Relaxed structures: Pm-3m LaPd3(100) on P212121 Rb2S5(001)

5 cells of LaPd3(100) on 2 of Rb2S5(001), with [02-1] along [110]; the film is strained by +3.1% and −0.8% in the plane and −0.9% along its normal. The learned potential PET-MAD placed the film on the substrate, for up to three pairs of terminations. DFT then relaxed up to 6 Å on each side of the interface, with the rest of the substrate held and the rest of the film rigid, and the same atoms of each slab alone.

The strained slab of Pm-3m LaPd3(100) alone (15 La and 45 Pd atoms), relaxed in r2SCAN+rVV10:
60
Lattice="6.5602 6.8191 0 -6.5602 6.8191 0 0 0 24" pbc="T T F"
La 1.135 2.977 6.876
La -2.801 4.341 6.876
La 2.447 7.068 6.876
La -1.489 8.432 6.876
La -0.177 12.524 6.876
Pd -1.487 1.611 7.231
Pd 3.761 4.339 7.231
Pd -0.175 5.702 7.231
Pd -4.111 7.066 7.231
Pd 1.137 9.794 7.231
Pd 0.48 0.929 9.034
Pd -0.832 3.657 9.016
Pd -4.768 5.02 9.016
Pd 1.792 5.02 9.034
Pd -2.144 6.384 9.034
Pd 4.416 6.384 9.016
Pd 0.48 7.748 9.016
Pd -3.456 9.112 9.016
Pd 3.104 9.112 9.034
Pd -0.832 10.476 9.034
Pd -1.488 1.611 11.091
La 1.136 2.975 11.125
La -2.8 4.338 11.125
Pd 3.76 4.338 11.091
Pd -0.176 5.702 11.091
Pd -4.112 7.066 11.091
La 2.448 7.066 11.125
La -1.488 8.43 11.125
Pd 1.136 9.794 11.091
La -0.176 12.521 11.125
Pd 0.48 0.929 13.136
Pd -0.832 3.656 13.137
Pd -4.768 5.02 13.137
Pd 1.792 5.021 13.136
Pd -2.144 6.385 13.136
Pd 4.416 6.384 13.137
Pd 0.48 7.747 13.137
Pd -3.456 9.111 13.137
Pd 3.104 9.112 13.136
Pd -0.832 10.476 13.136
Pd -1.49 1.611 15.166
Pd 3.759 4.339 15.166
Pd -0.178 5.703 15.166
Pd -4.114 7.066 15.166
Pd 1.134 9.794 15.166
La 1.138 2.976 15.278
La -2.798 4.34 15.278
La 2.45 7.068 15.278
La -1.487 8.432 15.278
La -0.174 12.523 15.278
Pd 0.475 0.932 17.155
Pd -0.836 3.653 17.168
Pd -4.772 5.017 17.168
Pd 1.787 5.023 17.155
Pd -2.149 6.387 17.155
Pd 4.413 6.38 17.168
Pd 0.476 7.744 17.168
Pd -3.46 9.108 17.168
Pd 3.099 9.114 17.155
Pd -0.837 10.478 17.155

The interface (15 La, 45 Pd, 24 Rb and 60 S atoms), relaxed in r2SCAN+rVV10:
144
Lattice="6.5602 6.8191 0 -6.5602 6.8191 0 0 0 50.4" pbc="T T F"
S -0.424 2.663 6.875
S -0.424 9.482 6.875
Rb -3.723 5.051 7.432
Rb 2.837 5.051 7.432
S -3.614 8.464 7.45
S 2.946 8.464 7.45
S -1.636 8.005 7.672
S 4.925 8.005 7.672
S -0.421 4.337 8.147
S -0.421 11.156 8.147
S 0.661 3.999 9.851
S 0.661 10.818 9.851
Rb -5.781 7.394 10.014
Rb 0.779 7.394 10.014
Rb -2.498 2.841 10.534
Rb -2.498 9.66 10.534
S -2.655 6.255 10.737
S 3.905 6.255 10.737
S -3.73 5.952 12.458
S 2.83 5.952 12.458
S 1.687 2.273 12.91
S 1.687 9.092 12.91
S -0.276 1.704 13.004
S -0.276 8.524 13.004
Rb -0.501 5.131 13.133
Rb -0.501 11.95 13.133
S -3.644 7.61 13.704
S 2.916 7.61 13.704
S -2.916 4.201 15.612
S 3.644 4.201 15.612
Rb 0.501 1.721 16.183
Rb 0.501 8.54 16.183
S 0.276 5.114 16.312
S 0.276 11.933 16.312
S -1.687 5.682 16.406
S 4.873 5.682 16.406
S -2.83 9.361 16.858
S 3.73 9.361 16.858
S 2.676 2.857 18.582
S 2.676 9.676 18.582
Rb -4.063 6.267 18.777
Rb 2.497 6.267 18.777
Rb -0.783 3.961 19.285
Rb -0.783 10.78 19.285
S -0.605 7.372 19.48
S 5.956 7.372 19.48
S 0.45 0.868 21.204
S 0.45 7.687 21.204
S 1.593 4.546 21.656
S -3.004 5.114 21.75
S 3.556 5.115 21.75
S 1.593 11.365 21.656
Rb -2.779 8.507 21.879
Rb 3.781 8.507 21.879
S 0.364 6.028 22.45
S 0.364 12.847 22.45
S -0.364 2.618 24.358
S -0.364 9.437 24.358
Rb -3.781 5.098 24.929
Rb 2.779 5.098 24.929
S -3.556 8.524 25.058
S 3.004 8.524 25.058
S -1.593 7.956 25.152
S 4.967 7.956 25.152
S -0.45 4.277 25.604
S -0.45 11.096 25.604
S 0.597 3.913 27.337
S 0.593 10.75 27.346
Rb -5.682 7.383 27.416
Rb 0.792 7.364 27.484
S 3.946 6.47 28.022
S -2.481 6.473 28.056
Rb -2.76 3.001 28.153
Rb -2.626 9.736 28.303
S 2.778 5.711 29.555
S -3.59 5.922 29.703
Rb -0.32 12.081 30.183
Rb -0.465 4.792 30.284
S 3.331 6.696 31.402
S -2.7 6.862 31.602
S 2.604 10.175 31.586
S 2.442 3.24 31.856
S -0.413 1.432 31.954
S -0.63 9.036 32.065
Pd 1.677 8.143 32.292
Pd -4.643 7.736 32.664
Pd 1.987 5.447 32.831
Pd -2.101 10.735 32.845
Pd -2.243 2.588 33.048
Pd 0.774 10.684 33.024
Pd 0.386 3.306 33.073
Pd -3.385 5.181 33.07
Pd -0.756 6.438 33.111
Pd 5.788 6.303 33.192
La 3.642 7.138 34.903
La -0.178 8.576 34.95
La 2.577 3.063 34.97
La -1.427 4.453 35.182
La -5.384 5.905 35.19
Pd -2.761 7.139 35.206
Pd 2.488 9.98 35.233
Pd -0.235 1.717 35.291
Pd 1.094 5.804 35.34
Pd -1.385 11.35 35.391
Pd -2.174 2.385 37.209
Pd 0.537 3.731 37.214
Pd -3.43 5.149 37.246
Pd 3.115 5.144 37.191
Pd -0.829 6.549 37.242
Pd 5.702 6.564 37.227
Pd -4.73 7.905 37.203
Pd 1.807 7.878 37.151
Pd -2.116 9.223 37.168
Pd 0.537 10.553 37.235
La 2.462 3.096 39.248
La -1.475 4.46 39.248
La -5.411 5.823 39.248
La 3.774 7.187 39.248
La -0.162 8.551 39.248
Pd -0.159 1.732 39.262
Pd 1.153 5.824 39.262
Pd -2.783 7.188 39.262
Pd 2.465 9.915 39.262
Pd -1.471 11.279 39.262
Pd -2.124 2.413 41.345
Pd 3.125 5.141 41.345
Pd -0.812 6.505 41.345
Pd -4.748 7.868 41.345
Pd 0.501 10.596 41.345
Pd 0.499 3.779 41.366
Pd -3.437 5.143 41.366
Pd 5.747 6.507 41.366
Pd 1.811 7.87 41.366
Pd -2.125 9.234 41.366
Pd -0.156 1.734 43.146
Pd 1.156 5.825 43.146
Pd -2.78 7.189 43.146
Pd 2.468 9.917 43.146
Pd -1.468 11.281 43.146
La 2.465 3.103 43.528
La -1.471 4.466 43.528
La -5.407 5.83 43.528
La 3.777 7.194 43.528
La -0.159 8.558 43.528

The strained slab of Pm-3m LaPd3(100) alone (15 La and 45 Pd atoms), relaxed in r2SCAN+rVV10:
60
Lattice="6.5602 6.8191 0 -6.5602 6.8191 0 0 0 24" pbc="T T F"
Pd 5.799 7.56 6.726
Pd -2.626 2.778 6.773
Pd 0.241 3.297 6.791
Pd 2.374 5.218 6.765
Pd -3.085 5.583 6.849
Pd -0.306 6.031 6.8
Pd 1.298 10.598 6.757
Pd -1.367 11.698 6.848
Pd 1.75 7.893 6.91
Pd -4.618 7.874 7.011
La -0.32 8.57 8.582
La 2.503 3.2 8.713
La -5.473 5.772 8.716
La 3.829 7.16 8.718
La -1.485 4.408 8.851
Pd -0.085 1.753 9.121
Pd 1.134 5.899 9.108
Pd -2.807 7.2 9.059
Pd 2.425 9.835 9.095
Pd -1.483 11.233 9.378
Pd -2.134 2.39 10.998
Pd 0.512 3.782 10.99
Pd -3.46 5.131 10.987
Pd 3.053 5.184 11.023
Pd -0.835 6.522 10.981
Pd 5.763 6.563 11.009
Pd -4.734 7.859 10.989
Pd 1.783 7.872 10.966
Pd -2.142 9.14 10.989
Pd 0.549 10.536 11.016
Pd -0.16 1.723 13.019
La 2.46 3.087 13.005
La -1.476 4.451 13.005
La -5.412 5.814 13.005
Pd 1.152 5.815 13.019
Pd -2.784 7.179 13.019
La 3.772 7.178 13.005
La -0.164 8.542 13.005
Pd 2.464 9.906 13.019
Pd -1.472 11.27 13.019
Pd -2.125 2.404 15.102
Pd 0.497 3.77 15.123
Pd -3.439 5.134 15.123
Pd 3.123 5.132 15.102
Pd -0.813 6.496 15.102
Pd 5.745 6.498 15.123
Pd -4.749 7.859 15.102
Pd 1.809 7.862 15.123
Pd -2.127 9.225 15.123
Pd 0.499 10.587 15.102
Pd -0.157 1.725 16.903
Pd 1.154 5.816 16.903
Pd -2.782 7.18 16.903
Pd 2.467 9.908 16.903
Pd -1.469 11.272 16.903
La 2.464 3.094 17.285
La -1.472 4.457 17.285
La -5.408 5.821 17.285
La 3.776 7.185 17.285
La -0.16 8.549 17.285
